Relaxed structures: Ba3In4O9

In Ba3In4O9, a fraction x of the Ba atoms was replaced by Sr. Every composition used one cell of 16 atoms with 3 of these sites, and the atoms and the lattice relaxed.

Ba3In4O9 (R32), relaxed in PBEsol+D3 (SIESTA):
{"group": "R32", "cell": {"a": 5.905, "c": 24.522}, "sites": [["Ba", "3a", 0, 0, 0], ["Ba", "6c", 0, 0, 0.4195], ["In", "6c", 0, 0, 0.1597], ["In", "6c", 0, 0, 0.2825], ["O", "9d", 0, 0.4483, 0], ["O", "18f", 0.013, 0.554, 0.4432]]}

Ba2SrIn4O9 (R32), unstable to distortion according to a learned potential, relaxed in PBEsol (our DFT code) (doubtful: two programs disagree under PBEsol):
{"group": "R32", "cell": {"a": 5.854, "c": 24.354}, "sites": [["Ba", "6c", 0, 0, 0.4195], ["In", "6c", 0, 0, 0.1592], ["In", "6c", 0, 0, 0.283], ["O", "9d", 0, 0.4176, 0], ["O", "18f", 0.0137, 0.5568, 0.4432], ["Sr", "3a", 0, 0, 0]]}

Ba2SrIn4O9 (R32), unstable to distortion according to a learned potential, relaxed in PBEsol+D3 (SIESTA):
{"group": "R32", "cell": {"a": 5.872, "c": 24.451}, "sites": [["Ba", "6c", 0, 0, 0.4198], ["In", "6c", 0, 0, 0.1597], ["In", "6c", 0, 0, 0.2833], ["O", "9d", 0, 0.4161, 0], ["O", "18f", 0.0133, 0.5581, 0.443], ["Sr", "3a", 0, 0, 0]]}

Sr3In4O9 (R32), relaxed in r2SCAN (our DFT code):
{"group": "R32", "cell": {"a": 5.789, "c": 24.255}, "sites": [["In", "6c", 0, 0, 0.1581], ["In", "6c", 0, 0, 0.2818], ["O", "9d", 0, 0.4207, 0], ["O", "18f", 0.0148, 0.5894, 0.4434], ["Sr", "3a", 0, 0, 0], ["Sr", "6c", 0, 0, 0.4139]]}

Sr3In4O9 (R32), relaxed in PBEsol+D3 (SIESTA):
{"group": "R32", "cell": {"a": 5.792, "c": 24.357}, "sites": [["In", "6c", 0, 0, 0.1583], ["In", "6c", 0, 0, 0.2817], ["O", "9d", 0, 0.4164, 0], ["O", "18f", 0.0153, 0.5969, 0.4434], ["Sr", "3a", 0, 0, 0], ["Sr", "6c", 0, 0, 0.4131]]}
